Relaxed structures from a DFT study of Bi on O's site in free-standing monolayer BiOCl

They can include metastable forms and reference structures, such as a clean host or a free molecule. Learned potentials proposed many of the starting structures, and made any amorphous part.

A slab (Bi51Cl50O49, charge +2, net moment 1 μB), relaxed in r2SCAN+rVV10:
150
Lattice="19.2536 0 0 0 19.2536 0 0 0 21" pbc="T T F"
Bi 16.133 1.917 7.25
Cl 15.449 4.414 7.992
Cl 15.456 18.675 7.976
Cl 7.715 0.003 8.411
Cl 11.598 0.004 8.413
Cl 3.774 0.078 8.376
Cl 3.773 3.77 8.376
Cl 7.715 3.846 8.411
Cl 11.597 3.844 8.413
Cl 19.205 3.889 8.368
Cl 0.036 7.75 8.442
Cl 3.847 7.683 8.438
Cl 7.694 7.675 8.446
Cl 11.553 7.722 8.445
Cl 3.886 11.551 8.442
Cl 0.036 15.352 8.442
Cl 3.848 15.418 8.439
Cl 7.695 15.427 8.446
Cl 11.553 15.38 8.445
Cl 19.207 19.212 8.369
Cl 15.401 7.818 8.454
Cl 0.016 11.551 8.456
Cl 7.696 11.551 8.452
Cl 11.533 11.551 8.461
Cl 15.404 11.551 8.467
Cl 15.402 15.282 8.454
Bi 2.103 1.925 9.669
Bi 5.871 1.924 9.764
Bi 9.666 1.924 9.777
Bi 13.482 1.926 9.801
Bi 1.917 5.8 9.799
Bi 5.795 5.781 9.802
Bi 9.636 5.778 9.802
Bi 13.458 5.846 9.809
Bi 17.338 5.866 9.803
Bi 1.946 9.637 9.8
Bi 5.791 9.632 9.802
Bi 9.627 9.628 9.827
Bi 13.466 9.652 9.832
Bi 17.315 9.656 9.823
Bi 17.315 13.445 9.823
Bi 1.946 13.465 9.8
Bi 5.791 13.47 9.802
Bi 9.627 13.475 9.827
Bi 13.466 13.45 9.832
Bi 17.338 17.234 9.803
Bi 1.916 17.303 9.799
Bi 5.793 17.321 9.802
Bi 9.635 17.324 9.801
Bi 13.457 17.256 9.808
Bi 17.609 1.923 9.94
O 5.781 0.018 11.048
O 13.536 0.003 10.996
O 1.841 0.057 11.032
O 3.859 1.924 10.98
O 7.727 1.924 11.041
O 11.602 1.924 11.026
O 15.496 1.924 10.999
O 1.841 3.791 11.032
O 5.781 3.831 11.048
O 13.536 3.846 10.998
O 17.331 3.971 11.027
O 15.401 5.829 11.048
O 15.401 17.273 11.047
O 17.33 19.13 11.025
O 9.653 0.007 11.057
O 9.653 3.842 11.058
O 3.82 5.74 11.056
O 0.031 5.845 11.107
O 7.704 5.759 11.059
O 11.568 5.782 11.073
O 1.944 7.718 11.075
O 5.771 7.668 11.071
O 9.625 7.686 11.087
O 13.467 7.732 11.101
O 17.344 7.749 11.116
O 3.881 9.618 11.087
O 7.693 9.608 11.096
O 11.529 9.633 11.107
O 15.396 9.641 11.107
O 0.028 9.653 11.085
O 1.961 11.551 11.092
O 5.791 11.551 11.072
O 9.606 11.551 11.097
O 13.465 11.551 11.126
O 17.331 11.551 11.121
O 0.028 13.449 11.085
O 3.881 13.484 11.087
O 7.693 13.494 11.096
O 11.529 13.469 11.106
O 15.396 13.461 11.107
O 1.944 15.384 11.076
O 5.771 15.434 11.071
O 9.625 15.416 11.086
O 13.467 15.371 11.1
O 17.345 15.352 11.116
O 0.032 17.257 11.108
O 7.704 17.343 11.058
O 11.569 17.32 11.072
O 3.82 17.362 11.056
Bi 3.853 0.019 12.3
Bi 7.716 0 12.328
Bi 15.437 0.004 12.279
Bi 3.854 3.831 12.3
Bi 7.717 3.848 12.328
Bi 15.438 3.844 12.279
Bi 11.576 3.857 12.327
Bi 3.872 7.714 12.326
Bi 3.871 15.388 12.326
Bi 11.576 19.245 12.326
Bi 0.021 4.081 12.436
Bi 7.707 7.695 12.353
Bi 11.54 7.71 12.375
Bi 15.386 7.723 12.354
Bi 0.014 7.803 12.363
Bi 0.022 11.55 12.368
Bi 3.867 11.551 12.354
Bi 7.695 11.552 12.359
Bi 11.535 11.551 12.379
Bi 15.398 11.551 12.391
Bi 0.014 15.298 12.363
Bi 7.707 15.407 12.352
Bi 11.54 15.392 12.374
Bi 15.385 15.378 12.353
Bi 0.02 19.021 12.437
Cl 1.854 1.924 13.617
Cl 13.518 1.924 13.642
Cl 17.379 1.923 13.583
Cl 5.744 1.924 13.665
Cl 9.68 1.924 13.671
Cl 5.749 5.71 13.685
Cl 9.644 5.731 13.698
Cl 17.42 5.744 13.75
Cl 13.488 5.757 13.685
Cl 1.961 9.622 13.735
Cl 5.775 9.587 13.714
Cl 9.602 9.6 13.73
Cl 13.469 9.614 13.74
Cl 17.355 9.634 13.746
Cl 1.961 13.48 13.736
Cl 5.776 13.514 13.714
Cl 9.602 13.502 13.73
Cl 13.469 13.489 13.739
Cl 17.355 13.469 13.746
Cl 13.489 17.345 13.684
Cl 5.75 17.392 13.685
Cl 9.645 17.371 13.698
Cl 17.42 17.358 13.749
Cl 1.847 5.676 13.75
Cl 1.846 17.426 13.75

A slab (Bi51Cl50O49, net moment 1 μB), relaxed in r2SCAN+rVV10:
150
Lattice="19.2536 0 0 0 19.2536 0 0 0 21" pbc="T T F"
Cl 15.113 18.756 7.515
Cl 4.113 4.323 7.601
Cl 0.246 4.092 7.733
Cl 15.4 4.049 7.832
Cl 19.096 19.032 7.794
Cl 7.712 -0.001 7.886
Cl 7.74 3.884 7.909
Cl 11.517 3.864 7.865
Cl 11.544 7.743 7.935
Cl 7.727 7.762 7.938
Cl 15.345 15.242 7.944
Cl 11.518 15.339 7.926
Cl 7.708 15.362 7.941
Cl 3.835 19.098 7.913
Cl 11.488 19.226 7.892
Cl 0.002 7.812 7.976
Cl 15.413 7.752 7.967
Cl 3.91 7.857 7.953
Cl 11.545 11.527 7.956
Cl 15.413 11.516 7.978
Cl 0.003 11.56 8.007
Cl 3.841 11.59 7.985
Cl 7.711 11.566 7.961
Cl 0.021 15.3 7.991
Cl 3.843 15.366 7.998
Bi 16.743 1.602 8.648
Bi 2.384 2.287 8.754
Bi 13.309 1.963 9.233
Bi 5.882 1.891 9.274
Bi 9.603 1.929 9.274
Bi 9.619 5.804 9.327
Bi 13.458 5.834 9.297
Bi 1.968 5.897 9.295
Bi 5.809 5.854 9.298
Bi 13.437 17.242 9.27
Bi 17.293 17.199 9.294
Bi 5.786 17.271 9.322
Bi 9.619 17.301 9.321
Bi 17.362 5.805 9.377
Bi 9.626 9.642 9.357
Bi 13.466 9.636 9.357
Bi 17.33 9.627 9.372
Bi 1.958 9.682 9.375
Bi 5.798 9.67 9.371
Bi 13.455 13.432 9.36
Bi 17.304 13.429 9.378
Bi 1.933 13.489 9.392
Bi 5.787 13.471 9.372
Bi 9.623 13.454 9.355
Bi 1.894 17.312 9.446
O 16.945 19.192 10.138
Bi 19.175 1.781 10.18
O 2.186 3.917 10.272
O 3.878 1.873 10.437
O 15.35 2.009 10.358
O 7.701 1.935 10.542
O 11.537 1.922 10.525
O 5.773 3.861 10.497
O 13.411 3.862 10.486
O 13.471 19.247 10.453
O 5.829 19.251 10.522
O 9.615 0.004 10.552
O 9.629 3.852 10.554
O 7.727 5.799 10.608
O 11.536 5.803 10.586
O 15.353 5.811 10.553
O 3.921 5.881 10.586
O 9.622 7.716 10.614
O 13.457 7.719 10.614
O 5.819 7.774 10.634
O 11.542 9.625 10.629
O 15.4 9.615 10.638
O 3.883 9.672 10.644
O 7.724 9.654 10.645
O 9.629 11.546 10.642
O 11.527 13.442 10.639
O 15.369 13.432 10.634
O 3.86 13.48 10.65
O 7.721 13.466 10.636
O 13.422 15.327 10.615
O 5.818 15.376 10.626
O 9.63 15.387 10.603
O 15.321 17.203 10.565
O 3.927 17.283 10.609
O 7.718 17.309 10.599
O 11.522 17.308 10.589
O 0.098 5.823 10.651
O 17.347 7.688 10.651
O 1.96 7.788 10.66
O 0.001 9.649 10.651
O 13.465 11.523 10.651
O 17.322 11.545 10.666
O 1.931 11.563 10.674
O 5.793 11.577 10.663
O 19.252 13.468 10.665
O 17.293 15.319 10.667
O 1.91 15.418 10.693
O 19.14 17.304 10.692
O 17.345 4.086 10.751
O 1.942 18.984 10.856
Bi 15.374 3.826 11.743
Bi 3.863 3.86 11.71
Bi 15.378 19.238 11.659
Bi 3.905 0.009 11.812
Bi 7.698 3.877 11.834
Bi 11.54 3.872 11.828
Bi 7.721 19.236 11.842
Bi 11.551 19.226 11.814
Bi 3.907 7.738 11.891
Bi 7.717 7.726 11.894
Bi 11.54 7.707 11.882
Bi 15.377 7.702 11.872
Bi 0.056 7.792 11.901
Bi 11.539 11.541 11.912
Bi 15.389 11.534 11.917
Bi 0.002 11.559 11.938
Bi 3.866 11.574 11.926
Bi 7.717 11.56 11.919
Bi 19.193 15.338 11.916
Bi 3.881 15.403 11.92
Bi 7.716 15.394 11.886
Bi 11.534 15.378 11.877
Bi 15.339 15.369 11.886
Bi 19.074 4.14 12.124
Bi 0.229 18.984 12.268
Cl 13.458 1.908 13.133
Cl 1.942 1.85 13.241
Cl 9.636 1.926 13.188
Cl 5.812 1.96 13.181
Cl 17.284 2.019 13.207
Cl 13.455 5.741 13.223
Cl 5.803 5.751 13.225
Cl 17.179 17.346 13.237
Cl 9.643 17.386 13.249
Cl 13.449 17.368 13.199
Cl 9.632 5.728 13.253
Cl 2.003 5.77 13.256
Cl 1.923 9.647 13.326
Cl 5.807 9.644 13.316
Cl 9.637 9.611 13.307
Cl 13.479 9.585 13.295
Cl 17.324 9.614 13.297
Cl 1.929 13.465 13.308
Cl 5.802 13.496 13.311
Cl 9.637 13.479 13.305
Cl 13.444 13.45 13.306
Cl 17.312 13.451 13.325
Cl 5.839 17.341 13.254
Cl 17.302 5.834 13.422
Cl 2.108 17.164 13.485

A slab (Bi51Cl50O49, net moment 1 μB), relaxed in r2SCAN+rVV10:
150
Lattice="19.2536 0 0 0 19.2536 0 0 0 21" pbc="T T F"
Cl 15.22 19.041 7.505
Cl 3.916 3.878 7.587
Cl 7.723 0.007 7.688
Cl 11.537 -0.001 7.703
Cl 7.694 3.858 7.716
Cl 11.528 3.869 7.687
Cl 7.666 7.702 7.718
Cl 11.528 7.739 7.707
Cl 7.691 11.546 7.705
Cl 11.554 11.544 7.708
Cl 15.409 15.335 7.75
Cl 7.721 15.376 7.696
Cl 11.568 15.378 7.699
Cl 3.855 19.18 7.749
Cl 0.1 3.909 7.804
Cl 15.427 4.013 7.77
Cl 3.824 7.727 7.786
Cl 15.443 7.733 7.812
Cl 0.003 11.545 7.818
Cl 15.46 11.537 7.761
Cl 3.811 11.55 7.756
Cl 0.039 15.363 7.816
Cl 3.833 15.379 7.781
Cl 19.184 19.238 7.763
Cl 19.24 7.726 7.876
Bi 17.037 1.694 8.71
Bi 2.234 2.105 8.888
Bi 5.876 1.876 9.111
Bi 9.636 1.927 9.076
Bi 13.408 1.99 9.091
Bi 5.781 5.809 9.141
Bi 9.611 5.796 9.098
Bi 13.444 5.847 9.125
Bi 5.784 9.643 9.13
Bi 9.619 9.645 9.102
Bi 13.457 9.65 9.136
Bi 5.803 13.465 9.117
Bi 9.637 13.465 9.094
Bi 13.472 13.466 9.125
Bi 5.817 17.275 9.119
Bi 9.652 17.314 9.088
Bi 13.479 17.299 9.083
Bi 1.95 9.644 9.18
Bi 17.304 9.632 9.196
Bi 1.954 13.486 9.171
Bi 17.315 13.461 9.163
Bi 17.337 17.276 9.179
Bi 1.905 5.809 9.265
Bi 17.316 5.808 9.349
Bi 1.939 17.321 9.285
O 17.05 19.235 10.128
O 9.639 -0.001 10.34
O 13.494 0.018 10.309
O 11.546 1.93 10.346
O 15.381 2.044 10.305
O 2.171 3.839 10.256
O 9.623 3.86 10.349
O 13.396 3.888 10.341
O 3.907 1.834 10.36
O 7.728 1.928 10.365
O 5.768 3.838 10.361
O 7.694 5.784 10.376
O 11.511 5.814 10.38
O 15.276 5.861 10.445
O 5.799 7.727 10.399
O 9.602 7.718 10.364
O 13.406 7.762 10.399
O 3.882 9.649 10.425
O 7.703 9.641 10.385
O 11.519 9.655 10.376
O 15.386 9.661 10.424
O 5.794 11.561 10.398
O 9.623 11.553 10.372
O 13.464 11.552 10.41
O 3.877 13.457 10.401
O 7.731 13.459 10.368
O 11.542 13.46 10.377
O 15.387 13.464 10.408
O 5.85 15.364 10.377
O 9.653 15.388 10.351
O 13.452 15.361 10.385
O 3.957 17.263 10.42
O 7.749 17.3 10.37
O 11.555 17.321 10.362
O 15.359 17.252 10.391
O 5.863 19.222 10.353
O 3.891 5.832 10.459
O 1.941 7.775 10.524
O 0 9.648 10.483
O 1.93 11.555 10.453
O 17.335 11.568 10.455
O 0.012 13.483 10.461
O 1.939 15.409 10.502
O 17.328 15.356 10.477
O 17.325 7.713 10.557
O 19.206 17.308 10.551
O 0.092 5.837 10.65
O 2 19.007 10.711
Bi 19.083 2.031 10.778
O 17.266 4.255 10.88
Bi 15.39 0.034 11.55
Bi 3.886 3.826 11.634
Bi 7.705 3.855 11.642
Bi 11.507 3.879 11.635
Bi 7.746 15.383 11.642
Bi 11.55 15.394 11.64
Bi 7.76 19.224 11.64
Bi 11.567 19.246 11.618
Bi 15.274 3.892 11.71
Bi 3.91 7.727 11.714
Bi 7.713 7.72 11.657
Bi 11.51 7.729 11.654
Bi 15.323 7.747 11.741
Bi 0.007 11.586 11.733
Bi 3.881 11.565 11.682
Bi 7.719 11.556 11.656
Bi 11.532 11.561 11.659
Bi 15.381 11.566 11.69
Bi 19.223 15.312 11.726
Bi 3.927 15.375 11.707
Bi 15.352 15.4 11.683
Bi 3.975 19.214 11.708
Bi 0.043 7.877 11.777
Bi 0.36 18.829 12.217
Bi 18.941 4.437 12.354
Cl 5.883 1.924 13.036
Cl 9.64 1.923 13.006
Cl 13.386 1.902 13.015
Cl 5.83 5.769 13.046
Cl 9.597 5.766 13.036
Cl 9.666 17.344 13.028
Cl 13.447 17.339 13.009
Cl 13.327 5.832 13.068
Cl 5.821 9.641 13.077
Cl 9.605 9.638 13.059
Cl 1.941 9.669 13.145
Cl 13.42 9.664 13.086
Cl 17.304 9.697 13.117
Cl 1.958 13.447 13.096
Cl 5.836 13.459 13.073
Cl 9.642 13.474 13.053
Cl 13.441 13.475 13.07
Cl 17.332 13.474 13.118
Cl 5.924 17.274 13.058
Cl 17.184 17.345 13.082
Cl 17.138 2.067 13.19
Cl 2.128 5.787 13.179
Cl 2.142 1.695 13.254
Cl 2.368 17.074 13.384
Cl 16.855 6.073 13.495

A slab (Bi51Cl50O49, net moment 1 μB), relaxed in r2SCAN+rVV10:
150
Lattice="19.2536 0 0 0 19.2536 0 0 0 21" pbc="T T F"
Cl 4.104 18.7 7.515
Cl 15.151 18.698 7.515
Cl 0.001 19.063 7.67
Cl -0.001 4.346 7.826
Cl 7.75 0 7.915
Cl 11.505 -0.001 7.915
Cl 7.726 3.881 7.928
Cl 11.529 3.881 7.928
Cl 3.793 4.003 7.936
Cl 15.46 4.002 7.936
Cl 3.894 15.24 7.931
Cl 15.36 15.24 7.932
Cl 0 15.254 7.895
Cl 7.734 15.344 7.945
Cl 11.52 15.344 7.945
Cl 7.723 7.74 8.004
Cl 11.531 7.74 8.004
Cl 3.893 7.793 8.036
Cl 15.36 7.793 8.037
Cl 0 11.518 8.032
Cl 3.857 11.527 8.012
Cl 7.722 11.543 7.999
Cl 11.533 11.543 8
Cl 15.397 11.527 8.012
Cl 0 7.86 8.08
Bi 2.472 1.575 8.693
Bi 16.781 1.576 8.696
Bi 1.96 17.192 9.197
Bi 17.293 17.192 9.198
Bi 9.627 1.93 9.314
Bi 5.91 1.988 9.292
Bi 13.345 1.989 9.293
Bi 5.819 17.278 9.273
Bi 9.627 17.317 9.343
Bi 13.434 17.279 9.274
Bi 9.627 5.807 9.389
Bi 5.801 5.859 9.394
Bi 13.453 5.86 9.395
Bi 5.795 9.657 9.425
Bi 9.627 9.654 9.415
Bi 13.459 9.657 9.425
Bi 1.945 13.42 9.36
Bi 17.309 13.419 9.36
Bi 5.802 13.455 9.382
Bi 9.627 13.471 9.383
Bi 13.451 13.455 9.382
Bi 1.935 5.879 9.488
Bi 17.32 5.878 9.489
Bi 1.947 9.641 9.452
Bi 17.307 9.641 9.453
Bi 0 2.402 9.931
O 2.052 19.189 10.274
O 17.202 19.189 10.276
O 3.848 1.961 10.399
O 15.405 1.96 10.401
O 5.781 0.004 10.476
O 13.473 0.004 10.477
O 0 17.298 10.46
O 3.887 17.263 10.496
O 15.367 17.263 10.496
O 9.627 0.015 10.578
O 7.706 1.934 10.568
O 11.548 1.934 10.568
O 5.807 3.852 10.561
O 9.627 3.855 10.614
O 13.447 3.852 10.562
O 0 13.467 10.633
O 3.865 13.469 10.64
O 15.389 13.469 10.64
O 1.93 15.381 10.574
O 5.807 15.365 10.626
O 9.627 15.402 10.631
O 13.447 15.365 10.627
O 17.324 15.381 10.574
O 7.727 17.32 10.61
O 11.526 17.32 10.61
O 7.711 5.797 10.658
O 11.543 5.797 10.659
O 3.962 5.868 10.691
O 15.291 5.868 10.692
O 9.627 7.712 10.672
O 5.835 7.753 10.682
O 13.419 7.753 10.683
O 0 9.665 10.727
O 3.896 9.669 10.709
O 7.728 9.659 10.702
O 11.525 9.659 10.703
O 15.358 9.669 10.71
O 1.936 11.567 10.707
O 5.802 11.574 10.698
O 9.627 11.569 10.685
O 13.452 11.574 10.699
O 17.318 11.567 10.707
O 7.724 13.48 10.666
O 11.53 13.48 10.666
O 1.948 4.181 10.836
O 17.305 4.181 10.835
O 0 5.958 10.764
O 1.964 7.784 10.789
O 17.29 7.784 10.79
Bi 3.846 0.007 11.689
Bi 15.407 0.007 11.691
Bi -0.001 19.145 11.723
Bi 3.829 3.876 11.833
Bi 15.426 3.878 11.835
Bi 0 15.392 11.82
Bi 3.88 15.413 11.843
Bi 15.374 15.412 11.844
Bi 7.694 19.236 11.843
Bi 11.559 19.236 11.844
Bi 7.701 3.868 11.889
Bi 11.553 3.869 11.889
Bi 7.711 15.404 11.898
Bi 11.543 15.404 11.898
Bi 3.903 7.742 11.998
Bi 7.721 7.729 11.953
Bi 11.533 7.729 11.954
Bi 15.352 7.743 11.999
Bi 0.001 7.852 12.033
Bi 0.001 11.612 11.967
Bi 3.874 11.582 11.956
Bi 7.719 11.575 11.959
Bi 11.535 11.575 11.959
Bi 15.38 11.582 11.957
Bi 0.002 4.216 12.193
Cl 1.893 1.857 13.093
Cl 17.363 1.855 13.093
Cl 1.912 17.427 13.128
Cl 17.343 17.426 13.129
Cl 5.768 1.858 13.172
Cl 9.627 1.898 13.224
Cl 13.486 1.858 13.173
Cl 5.744 17.381 13.201
Cl 13.51 17.381 13.202
Cl 9.626 5.723 13.301
Cl 5.841 5.753 13.306
Cl 13.412 5.752 13.307
Cl 5.774 13.537 13.322
Cl 9.627 13.528 13.338
Cl 13.479 13.538 13.322
Cl 1.906 13.559 13.294
Cl 17.348 13.559 13.294
Cl 9.627 17.399 13.271
Cl 9.626 9.643 13.361
Cl 1.952 9.715 13.385
Cl 5.821 9.665 13.367
Cl 13.431 9.665 13.368
Cl 17.301 9.714 13.386
Cl 2.081 5.932 13.485
Cl 17.171 5.93 13.485

A slab (Bi51Cl50O49, charge +1), relaxed in r2SCAN+rVV10:
150
Lattice="19.2536 0 0 0 19.2536 0 0 0 21" pbc="T T F"
Cl 15.066 18.465 7.428
Cl 0.345 4.18 7.907
Cl 4.018 4.108 8.024
Cl 15.462 4.072 7.96
Cl 7.669 0.024 8.121
Cl 11.498 3.888 8.067
Cl 15.325 15.145 8.08
Cl 0.047 15.293 8.115
Cl 11.469 15.302 8.098
Cl 7.674 15.372 8.148
Cl 3.855 19.218 8.136
Cl 11.434 19.226 8.067
Cl 19.213 19.189 8.053
Cl 7.702 3.885 8.152
Cl 7.713 7.729 8.181
Cl 11.568 7.691 8.164
Cl 15.48 7.691 8.179
Cl 0.035 7.768 8.201
Cl 3.906 7.79 8.187
Cl 0.018 11.535 8.182
Cl 7.7 11.533 8.177
Cl 11.532 11.47 8.162
Cl 15.399 11.466 8.161
Cl 3.859 11.565 8.184
Cl 3.847 15.394 8.179
Bi 16.378 1.466 8.5
Bi 2.22 2.278 9.213
Bi 17.223 17.116 9.344
Bi 13.194 1.968 9.398
Bi 13.368 17.19 9.397
Bi 5.83 1.923 9.52
Bi 9.538 1.922 9.497
Bi 13.481 5.8 9.504
Bi 17.43 5.788 9.55
Bi 17.333 9.616 9.55
Bi 9.598 13.441 9.543
Bi 13.434 13.394 9.522
Bi 17.297 13.395 9.521
Bi 1.923 13.515 9.543
Bi 5.742 17.314 9.519
Bi 9.568 17.296 9.507
Bi 5.818 5.848 9.573
Bi 9.619 5.792 9.555
Bi 1.995 5.922 9.562
Bi 9.624 9.619 9.568
Bi 13.475 9.607 9.551
Bi 1.969 9.7 9.576
Bi 5.801 9.671 9.579
Bi 5.766 13.489 9.555
Bi 1.859 17.383 9.563
O 16.746 19.122 10.041
Bi 18.679 1.889 10.124
O 15.31 1.988 10.401
O 13.437 19.214 10.553
O 11.503 1.916 10.727
O 3.865 1.962 10.739
O 13.414 3.838 10.675
O 2.031 3.945 10.721
O 15.48 5.713 10.735
O 15.29 17.128 10.651
O 5.774 0.016 10.765
O 7.686 1.935 10.789
O 5.788 3.873 10.794
O 9.62 3.852 10.786
O 11.554 5.786 10.788
O 9.63 7.7 10.848
O 13.516 7.658 10.815
O 17.369 7.692 10.829
O 11.563 9.583 10.829
O 15.411 9.592 10.831
O 0.009 9.67 10.836
O 9.621 11.52 10.838
O 13.461 11.498 10.829
O 17.317 11.54 10.835
O 11.503 13.416 10.819
O 15.36 13.414 10.782
O 3.845 13.498 10.825
O 7.699 13.469 10.831
O 19.246 13.476 10.81
O 13.386 15.297 10.763
O 17.284 15.32 10.771
O 1.885 15.441 10.815
O 5.781 15.405 10.809
O 9.601 15.378 10.785
O 3.848 17.335 10.787
O 7.685 17.323 10.796
O 11.492 17.288 10.754
O 19.115 17.349 10.766
O 9.591 19.248 10.756
O 17.59 3.867 10.864
O 7.72 5.798 10.851
O 0.103 5.881 10.898
O 3.915 5.855 10.864
O 1.974 7.805 10.892
O 5.808 7.758 10.868
O 7.714 9.636 10.858
O 3.887 9.677 10.86
O 1.933 11.578 10.852
O 5.787 11.58 10.853
O 1.875 19.208 10.857
Bi 15.343 19.183 11.716
Bi 15.456 3.714 11.858
Bi 3.821 0.025 12.01
Bi 3.907 3.887 12.036
Bi 11.562 3.863 12.046
Bi 15.322 15.345 12.018
Bi 11.511 15.352 12.048
Bi 19.179 15.402 12.029
Bi 11.521 19.187 11.991
Bi 7.719 3.869 12.089
Bi 7.727 7.731 12.13
Bi 11.559 7.686 12.092
Bi 15.414 7.672 12.052
Bi 3.917 7.783 12.127
Bi 0.048 7.871 12.123
Bi 11.536 11.526 12.102
Bi 15.39 11.525 12.094
Bi 0.003 11.613 12.108
Bi 3.858 11.611 12.116
Bi 7.702 11.565 12.117
Bi 3.825 15.434 12.083
Bi 7.677 15.398 12.073
Bi 7.682 19.231 12.066
Bi 0.054 4.221 12.325
Bi 0.106 19.121 12.262
Cl 13.531 1.889 13.236
Cl 13.472 17.362 13.317
Cl 17.185 17.37 13.297
Cl 1.842 1.88 13.388
Cl 5.781 1.937 13.421
Cl 9.66 1.897 13.393
Cl 17.267 1.93 13.351
Cl 13.56 5.645 13.37
Cl 5.782 17.352 13.428
Cl 9.647 17.382 13.424
Cl 9.671 5.731 13.467
Cl 5.806 5.76 13.484
Cl 13.52 9.545 13.463
Cl 9.66 9.591 13.497
Cl 17.315 9.614 13.481
Cl 1.924 9.684 13.525
Cl 5.803 9.656 13.519
Cl 13.439 13.44 13.458
Cl 1.903 13.511 13.459
Cl 5.782 13.514 13.48
Cl 9.63 13.468 13.475
Cl 17.309 13.473 13.454
Cl 2.025 17.243 13.525
Cl 17.456 5.709 13.56
Cl 1.943 5.806 13.572

A slab (Bi51Cl50O49, charge +1), relaxed in r2SCAN+rVV10:
150
Lattice="19.2536 0 0 0 19.2536 0 0 0 21" pbc="T T F"
Cl 4.079 18.649 7.526
Cl 15.169 18.658 7.532
Cl 19.248 19.027 7.686
Cl 19.251 4.255 7.926
Cl -0.002 15.241 7.94
Cl 7.725 3.881 7.96
Cl 11.528 3.88 7.96
Cl 3.782 3.988 7.95
Cl 15.47 3.983 7.951
Cl 7.724 7.741 8.047
Cl 11.528 7.74 8.047
Cl 7.722 11.554 8.05
Cl 11.53 11.554 8.05
Cl 3.878 15.231 7.975
Cl 15.373 15.233 7.975
Cl 7.726 15.351 7.998
Cl 11.526 15.35 7.998
Cl 7.739 19.238 7.953
Cl 11.512 19.239 7.953
Cl -0.001 7.849 8.098
Cl 3.903 7.801 8.066
Cl 15.349 7.801 8.066
Cl -0.001 11.51 8.07
Cl 3.863 11.528 8.056
Cl 15.389 11.528 8.056
Bi 2.502 1.545 8.665
Bi 16.758 1.54 8.669
Bi 1.961 17.174 9.213
Bi 17.289 17.17 9.214
Bi 9.627 1.931 9.344
Bi 5.921 1.998 9.304
Bi 13.334 1.994 9.304
Bi 5.817 17.287 9.306
Bi 13.433 17.284 9.308
Bi 9.628 5.808 9.414
Bi 5.81 5.865 9.415
Bi 13.445 5.862 9.415
Bi 1.953 13.408 9.384
Bi 17.299 13.407 9.384
Bi 5.809 13.454 9.415
Bi 9.626 13.481 9.424
Bi 13.443 13.452 9.416
Bi 9.625 17.32 9.377
Bi 1.964 5.925 9.52
Bi 17.291 5.923 9.519
Bi 1.952 9.649 9.479
Bi 17.301 9.648 9.478
Bi 5.801 9.66 9.458
Bi 9.627 9.658 9.452
Bi 13.453 9.659 9.457
Bi 0.004 2.485 9.805
O 1.974 19.214 10.28
O 17.276 19.209 10.285
O 3.837 1.944 10.391
O 15.416 1.941 10.392
O 5.768 0.008 10.501
O 13.482 0.007 10.503
O -0.001 17.25 10.509
O 3.851 17.283 10.523
O 15.399 17.282 10.524
O 9.626 0.017 10.612
O 7.702 1.933 10.591
O 11.551 1.933 10.591
O 13.458 3.849 10.577
O 5.796 3.851 10.577
O 9.627 3.851 10.641
O 1.926 15.364 10.607
O 17.325 15.364 10.608
O 7.72 17.324 10.642
O 11.532 17.324 10.643
O 7.709 5.793 10.684
O 11.545 5.791 10.684
O 3.954 5.879 10.707
O 15.3 5.877 10.707
O 9.627 7.708 10.704
O 13.415 7.749 10.714
O 5.838 7.751 10.715
O 3.901 9.666 10.743
O 7.732 9.661 10.743
O 11.522 9.66 10.743
O 15.351 9.666 10.742
O 1.942 11.558 10.741
O 5.805 11.576 10.735
O 9.626 11.578 10.725
O 13.447 11.575 10.734
O 17.311 11.558 10.741
O -0.001 13.439 10.659
O 3.867 13.469 10.68
O 7.718 13.493 10.707
O 11.534 13.493 10.707
O 15.385 13.469 10.681
O 5.788 15.375 10.665
O 9.626 15.411 10.678
O 13.463 15.374 10.666
O 1.939 4.176 10.803
O 17.318 4.17 10.798
O -0.001 5.967 10.775
O 1.97 7.789 10.819
O 17.283 7.788 10.818
O 0 9.657 10.751
Bi 3.836 0.036 11.694
Bi 15.413 0.032 11.695
Bi 3.813 3.879 11.838
Bi 15.444 3.874 11.835
Bi 19.249 19.009 11.771
Bi 7.699 3.871 11.915
Bi 11.558 3.87 11.915
Bi 0 15.311 11.852
Bi 3.887 15.4 11.866
Bi 7.71 15.413 11.941
Bi 11.541 15.412 11.942
Bi 15.364 15.398 11.867
Bi 7.69 19.24 11.875
Bi 11.559 19.239 11.876
Bi 7.724 7.728 11.989
Bi 11.53 7.728 11.989
Bi 15.338 7.747 12.035
Bi 3.916 7.75 12.036
Bi 0 11.58 12.001
Bi 3.878 11.576 11.996
Bi 7.72 11.578 11.999
Bi 11.533 11.577 11.999
Bi 15.375 11.574 11.996
Bi -0.001 7.84 12.061
Bi 0.003 4.202 12.192
Cl 1.862 1.9 13.058
Cl 17.393 1.899 13.057
Cl 5.728 1.857 13.17
Cl 9.626 1.899 13.239
Cl 13.523 1.858 13.171
Cl 5.709 17.405 13.215
Cl 13.542 17.404 13.217
Cl 1.771 17.529 13.183
Cl 17.482 17.529 13.186
Cl 5.825 5.742 13.315
Cl 9.626 5.709 13.317
Cl 13.427 5.741 13.314
Cl 1.901 13.553 13.325
Cl 5.756 13.555 13.346
Cl 13.495 13.555 13.347
Cl 17.35 13.552 13.325
Cl 9.625 17.407 13.293
Cl 9.626 9.643 13.385
Cl 1.953 9.705 13.408
Cl 5.821 9.661 13.394
Cl 13.431 9.66 13.393
Cl 17.3 9.705 13.408
Cl 9.626 13.546 13.364
Cl 2.066 5.9 13.474
Cl 17.188 5.898 13.471
